Relaxed structures: I-42m Cu2ZnGeSe4(001) on P63/mmc MoSe2(0001)

3 cells of Cu2ZnGeSe4(001) on 10 of MoSe2(0001), with [010] along [1-100]; the film is strained by +3.1% and −0.8% in the plane and −1.4% along its normal. The learned potential PET-MAD placed the film on the substrate, for up to three pairs of terminations. DFT then relaxed up to 6 Å on each side of the interface, with the rest of the substrate held and the rest of the film rigid, and the same atoms of each slab alone.

The strained slab of I-42m Cu2ZnGeSe4(001) alone (24 Cu, 12 Ge, 48 Se and 12 Zn atoms), relaxed in r2SCAN+rVV10:
96
Lattice="0 5.733 0 -16.5498 0 0 0 0 33.6" pbc="T T F"
Cu -14.341 4.821 6.957
Cu -8.824 4.821 6.957
Cu -3.308 4.821 6.957
Se -15.823 0.739 7.1
Se -10.307 0.739 7.1
Se -4.79 0.738 7.1
Se -12.853 3.174 7.1
Se -7.336 3.174 7.1
Se -1.82 3.174 7.1
Zn -11.578 4.821 8.511
Zn -6.061 4.821 8.511
Zn -0.545 4.821 8.511
Ge -14.336 1.955 8.571
Ge -8.82 1.955 8.571
Ge -3.303 1.954 8.571
Se -12.985 0.543 9.996
Se -7.469 0.543 9.996
Se -1.952 0.543 9.996
Se -15.687 3.366 9.996
Se -10.171 3.366 9.996
Se -4.654 3.366 9.996
Cu -11.577 1.954 11.315
Cu -6.061 1.954 11.314
Cu -0.544 1.954 11.314
Cu -14.335 4.821 11.306
Cu -8.819 4.821 11.306
Cu -3.302 4.821 11.306
Se -15.742 0.484 12.632
Se -10.225 0.484 12.632
Se -4.708 0.484 12.632
Se -12.934 3.419 12.632
Se -7.418 3.419 12.632
Se -1.901 3.419 12.632
Zn -14.339 1.952 14.054
Zn -8.822 1.952 14.054
Zn -3.306 1.952 14.054
Ge -11.579 4.818 14.059
Ge -6.063 4.818 14.059
Ge -0.546 4.818 14.059
Se -12.937 0.488 15.481
Se -7.42 0.488 15.481
Se -1.904 0.488 15.481
Se -15.738 3.416 15.485
Se -10.222 3.416 15.485
Se -4.705 3.416 15.485
Cu -11.58 1.951 16.795
Cu -6.064 1.951 16.795
Cu -0.547 1.951 16.795
Cu -14.336 4.82 16.813
Cu -8.819 4.82 16.813
Cu -3.303 4.82 16.813
Se -15.693 0.552 18.125
Se -10.176 0.552 18.125
Se -4.659 0.552 18.125
Se -12.983 3.351 18.124
Se -7.467 3.351 18.124
Se -1.95 3.351 18.124
Zn -11.581 4.819 19.546
Zn -6.064 4.819 19.546
Zn -0.547 4.819 19.546
Ge -14.338 1.951 19.552
Ge -8.821 1.951 19.552
Ge -3.304 1.951 19.552
Se -12.98 0.55 20.977
Se -7.463 0.55 20.977
Se -1.947 0.55 20.977
Se -15.695 3.354 20.974
Se -10.178 3.354 20.974
Se -4.662 3.354 20.974
Cu -11.578 1.954 22.305
Cu -6.061 1.954 22.305
Cu -0.544 1.954 22.305
Cu -14.339 4.817 22.287
Cu -8.822 4.817 22.287
Cu -3.305 4.817 22.287
Se -15.746 0.495 23.616
Se -10.229 0.495 23.616
Se -4.713 0.495 23.616
Se -12.933 3.407 23.615
Se -7.416 3.407 23.615
Se -1.899 3.407 23.615
Ge -11.583 4.818 25.037
Ge -6.067 4.818 25.037
Ge -0.55 4.818 25.037
Zn -14.343 1.953 25.103
Zn -8.827 1.953 25.103
Zn -3.31 1.953 25.103
Se -13.06 0.307 26.497
Se -7.544 0.307 26.497
Se -2.027 0.307 26.497
Se -15.614 3.607 26.498
Se -10.097 3.607 26.498
Se -4.581 3.607 26.498
Cu -11.582 1.96 26.627
Cu -6.066 1.96 26.627
Cu -0.549 1.96 26.627
